Relaxed point defects in Ga2SiTe (I-42d)

Each is one defect in a periodic cell, named by the atoms that it adds and removes. Nearby atoms may have rearranged, and its site needn't be the most stable one. Unless it was free, the lattice is the bulk crystal's, which may come from another functional.

Ge in place of one Ga atom (Ga23GeSi12Te12, charge -1), loosely relaxed in r2SCAN:
48
Lattice="2.9537 -8.8612 -5.9137 2.9537 8.8612 -5.9137 8.8612 -2.9537 5.9137" pbc="T T T"
Si 5.951 -2.922 -8.872
Si 5.895 2.922 -8.83
Ga 4.497 -4.115 -7.388
Ga 7.486 -1.745 -7.436
Ga 4.446 1.741 -7.345
Te 5.997 -5.859 -5.915
Si 2.996 -2.963 -5.897
Si 8.903 -2.934 -5.91
Te 5.937 -0.034 -5.904
Te 11.843 -0.032 -5.911
Si 2.958 2.959 -5.908
Ge 3.469 -6.603 -5.173
Ga 7.752 -4.393 -4.402
Ga 13.612 -4.404 -4.411
Ga 4.145 -1.465 -4.426
Ga 10.065 -1.454 -4.429
Ga 7.69 1.472 -4.436
Ga 4.142 4.447 -4.444
Te 5.868 -8.83 -3.018
Te 5.907 2.936 -2.96
Si 8.78 5.884 -3.008
Si 8.872 -5.92 -2.931
Te 5.918 -2.96 -2.949
Te 11.814 -2.968 -2.931
Si 2.958 0.011 -2.95
Si 8.869 0.003 -2.94
Te 11.766 3.011 -2.943
Ga 7.374 -7.184 -1.522
Ga 4.465 -4.777 -1.492
Ga 1.475 -1.16 -1.464
Ga 7.394 -1.197 -1.458
Ga 4.458 1.16 -1.467
Ga 10.347 1.2 -1.47
Ga 7.385 4.698 -1.467
Ga 10.356 -4.755 -1.444
Si 11.798 -11.792 0.002
Si 5.95 -5.951 -0.025
Te 2.954 -2.983 -0.04
Te 8.869 -2.969 0.021
Si 5.914 -0.029 0.022
Te 8.873 2.948 0.026
Ga 10.66 -7.374 1.519
Ga 7.051 -4.437 1.47
Ga 10.626 -1.454 1.501
Ga 4.652 -1.442 1.522
Ga 7.087 1.47 1.489
Te 8.856 -0.002 2.965
Ga 7.34 -1.867 4.369

Ge in place of one Ga atom (Ga23GeSi12Te12, atomic moments summing to 0.5 μB), relaxed in r2SCAN:
48
Lattice="2.9537 -8.8612 -5.9137 2.9537 8.8612 -5.9137 8.8612 -2.9537 5.9137" pbc="T T T"
Si 5.914 -2.938 -8.888
Te 8.877 -0.062 -8.863
Si 5.852 2.972 -8.903
Ga 4.405 -4.107 -7.433
Ga 7.368 -1.779 -7.374
Ga 4.425 1.758 -7.394
Te 5.908 -5.86 -5.964
Si 8.87 -2.938 -5.921
Si 14.741 -2.935 -5.921
Te 5.906 0.012 -5.916
Si 2.964 2.974 -5.929
Ge 4.162 -7.359 -4.431
Ga 7.68 -4.41 -4.438
Ga 13.572 -4.41 -4.423
Ga 4.125 -1.472 -4.444
Ga 10.039 -1.452 -4.439
Ga 7.679 1.503 -4.435
Ga 4.146 4.446 -4.445
Si 8.848 -5.9 -2.968
Te 5.9 -2.944 -2.968
Te 11.804 -2.944 -2.967
Si 2.944 0.008 -2.972
Si 8.863 0.024 -2.964
Te 5.902 2.966 -2.958
Si 8.863 5.906 -2.954
Ga 10.335 -10.599 -1.492
Ga 7.376 -7.075 -1.482
Ga 4.43 -4.738 -1.508
Ga 10.319 -4.716 -1.488
Ga 1.484 -1.161 -1.464
Ga 7.383 -1.167 -1.488
Ga 4.425 1.173 -1.492
Ga 10.353 1.202 -1.493
Ga 7.383 4.736 -1.477
Te 8.848 -8.853 -0.017
Si 5.903 -5.893 -0.016
Si 11.808 -5.889 -0.022
Te 2.957 -2.954 -0.027
Te 8.855 -2.944 -0.01
Si 5.906 0.012 -0.009
Te 8.861 2.962 -0.013
Ga 10.607 -7.357 1.446
Ga 7.079 -4.417 1.48
Ga 4.746 -1.485 1.472
Ga 10.633 -1.464 1.46
Ga 7.08 1.497 1.463
Te 8.854 -5.875 2.948
Te 8.855 0.021 2.936

Ge in place of one Ga atom (Ga23GeSi12Te12, charge +1), relaxed in HSE06:
48
Lattice="2.9537 -8.8612 -5.9137 2.9537 8.8612 -5.9137 8.8612 -2.9537 5.9137" pbc="T T T"
Si 5.908 -2.965 -8.884
Ga 4.394 -4.129 -7.415
Ga 7.346 -1.77 -7.385
Ga 4.432 1.733 -7.404
Te 5.878 -5.908 -5.917
Si 8.856 -2.946 -5.935
Te 5.903 0.004 -5.916
Si 2.969 2.964 -5.943
Ge 4.17 -7.376 -4.454
Ga 4.147 4.431 -4.451
Ga 7.663 -4.4 -4.421
Ga 13.56 -4.417 -4.4
Ga 4.129 -1.472 -4.444
Ga 10.027 -1.468 -4.442
Ga 7.661 1.492 -4.431
Te 5.865 -8.831 -2.974
Si 2.946 -5.903 -2.979
Si 8.864 -5.893 -2.976
Te 5.895 -2.927 -2.965
Te 11.793 -2.94 -2.963
Si 2.948 0.013 -2.978
Si 8.859 0.015 -2.966
Te 5.895 2.972 -2.954
Ga 10.336 -10.573 -1.487
Ga 7.383 -7.048 -1.481
Ga 4.456 -4.71 -1.5
Ga 10.319 -4.704 -1.48
Ga 1.5 -1.18 -1.481
Ga 7.39 -1.175 -1.482
Ga 4.438 1.171 -1.502
Ga 10.344 1.197 -1.492
Ga 7.386 4.726 -1.482
Si 11.803 -11.809 -0.007
Te 8.839 -8.848 -0.02
Si 5.9 -5.892 0.003
Si 11.804 -5.891 -0.018
Te 2.96 -2.958 -0.023
Te 8.86 -2.937 -0.013
Si 5.916 0.019 -0.013
Te 8.88 2.976 -0.015
Ga 10.606 -7.37 1.442
Ga 7.099 -4.407 1.471
Ga 4.73 -1.47 1.454
Ga 10.63 -1.463 1.454
Ga 7.1 1.502 1.461
Te 8.856 0.019 2.934
Te 8.865 -5.883 2.96
Si 5.913 -2.939 2.961

Ge in place of one Ga atom (Ga23GeSi12Te12, atomic moments summing to 0.5 μB), relaxed in HSE06:
48
Lattice="2.9537 -8.8612 -5.9137 2.9537 8.8612 -5.9137 8.8612 -2.9537 5.9137" pbc="T T T"
Si 5.917 -2.933 -8.894
Te 8.89 -0.075 -8.852
Ga 4.409 -4.105 -7.436
Ga 7.375 -1.782 -7.372
Ga 4.424 1.751 -7.401
Te 5.891 -5.861 -5.962
Si 8.861 -2.956 -5.914
Te 5.91 0.009 -5.921
Si 2.964 2.973 -5.934
Ga 4.152 4.448 -4.451
Ge 4.19 -7.352 -4.425
Ga 7.665 -4.42 -4.425
Ga 13.577 -4.39 -4.42
Ga 4.127 -1.466 -4.449
Ga 10.038 -1.458 -4.445
Ga 7.673 1.499 -4.439
Si 2.896 -5.889 -3
Si 8.846 -5.912 -2.964
Te 5.895 -2.936 -2.97
Te 11.79 -2.94 -2.963
Si 2.941 0.012 -2.974
Si 8.861 0.019 -2.966
Te 5.899 2.971 -2.958
Ga 10.338 -10.592 -1.496
Ga 7.374 -7.099 -1.483
Ga 4.423 -4.731 -1.514
Ga 10.312 -4.71 -1.485
Ga 1.486 -1.161 -1.458
Ga 7.38 -1.171 -1.487
Ga 4.421 1.185 -1.491
Ga 10.346 1.208 -1.492
Ga 7.385 4.73 -1.478
Si 11.797 -11.773 -0.005
Te 8.852 -8.855 -0.011
Si 5.899 -5.9 -0.025
Si 11.807 -5.89 -0.024
Te 2.966 -2.95 -0.023
Te 8.848 -2.941 -0.008
Si 5.901 0.01 -0.008
Te 8.874 2.973 -0.005
Ga 10.601 -7.356 1.448
Ga 7.087 -4.431 1.475
Ga 4.748 -1.491 1.481
Ga 10.625 -1.461 1.457
Ga 7.088 1.498 1.459
Te 8.856 0.026 2.929
Te 8.854 -5.872 2.958
Si 5.92 -2.966 2.957

Ge in place of one Ga atom (Ga23GeSi12Te12, charge -1), relaxed in HSE06:
48
Lattice="2.9537 -8.8612 -5.9137 2.9537 8.8612 -5.9137 8.8612 -2.9537 5.9137" pbc="T T T"
Si 5.957 -2.923 -8.869
Si 5.902 2.912 -8.838
Ga 4.494 -4.123 -7.387
Ga 7.496 -1.733 -7.44
Ga 4.446 1.737 -7.348
Te 5.989 -5.86 -5.91
Si 2.993 -2.967 -5.899
Si 8.894 -2.943 -5.905
Te 5.944 -0.029 -5.905
Si 2.954 2.955 -5.909
Ge 3.477 -6.603 -5.181
Ga 4.145 4.449 -4.451
Ga 7.745 -4.409 -4.393
Ga 13.614 -4.401 -4.405
Ga 4.15 -1.464 -4.431
Ga 10.076 -1.453 -4.443
Ga 7.689 1.477 -4.433
Te 5.831 -8.796 -3.042
Si 2.959 0.012 -2.952
Te 5.899 2.941 -2.958
Si 8.782 5.878 -3.013
Si 8.87 -5.935 -2.92
Te 5.915 -2.959 -2.948
Te 11.811 -2.958 -2.933
Si 8.871 -0.004 -2.947
Te 11.77 3.015 -2.933
Ga 7.368 -7.209 -1.519
Ga 4.459 -4.773 -1.491
Ga 1.481 -1.161 -1.46
Ga 7.395 -1.199 -1.458
Ga 4.455 1.166 -1.463
Ga 10.344 1.202 -1.472
Ga 7.385 4.693 -1.464
Ga 10.357 -4.748 -1.449
Si 11.801 -11.79 0.003
Te 8.913 -8.892 -0.002
Si 5.952 -5.951 -0.029
Te 2.963 -2.973 -0.034
Te 8.871 -2.968 0.016
Si 5.909 -0.033 0.025
Te 8.881 2.949 0.028
Ga 10.661 -7.38 1.517
Ga 7.065 -4.444 1.472
Ga 10.613 -1.451 1.505
Ga 4.64 -1.432 1.539
Ga 7.094 1.468 1.488
Te 8.847 0.002 2.982
Ga 7.34 -1.865 4.368
